Relaxed crystal structures

Er3B5O12 (Pmna), relaxed in r2SCAN:
{"group": "Pmna", "cell": {"a": 12.783, "b": 4.592, "c": 12.456}, "sites": [["Er", "4e", 0.1324, 0, 0], ["Er", "8i", 0.1354, -0.0008, 0.3067], ["B", "4f", 0.3384, 0.5, 0], ["B", "4h", 0, 0.4565, 0.6256], ["B", "4h", 0, 0.4619, 0.8498], ["B", "8i", 0.2019, 0.469, 0.1511], ["O", "4g", 0.25, 0.3428, 0.25], ["O", "4h", 0, 0.242, 0.929], ["O", "4h", 0, 0.2417, 0.3611], ["O", "4h", 0, 0.3047, 0.7379], ["O", "8i", 0.0958, 0.335, 0.5738], ["O", "8i", 0.095, 0.3412, 0.1456], ["O", "8i", 0.2042, 0.2217, 0.8484], ["O", "8i", 0.2332, 0.3105, 0.4353]]}

LiNd6O4(BO3)3F2 (C2/c), relaxed in r2SCAN:
{"group": "C2/c", "cell": {"a": 12.135, "b": 6.966, "c": 16.102, "beta": 104.74}, "sites": [["Li", "4e", 0, 0.0729, 0.25], ["Nd", "8f", 0.0485, 0.4275, 0.4007], ["Nd", "8f", 0.1359, 0.1003, 0.6128], ["Nd", "8f", 0.2173, 0.0846, 0.9057], ["B", "4e", 0, 0.7156, 0.25], ["B", "8f", 0.1778, 0.2623, 0.2491], ["O", "4e", 0, 0.5214, 0.25], ["O", "8f", 0.0236, 0.1843, 0.8271], ["O", "8f", 0.0952, 0.1981, 0.1796], ["O", "8f", 0.1047, 0.4216, 0.5595], ["O", "8f", 0.17, 0.2266, 0.3326], ["O", "8f", 0.229, 0.1406, 0.7607], ["O", "8f", 0.2307, 0.4157, 0.9388], ["F", "8f", 0.0682, 0.0861, 0.4566]]}
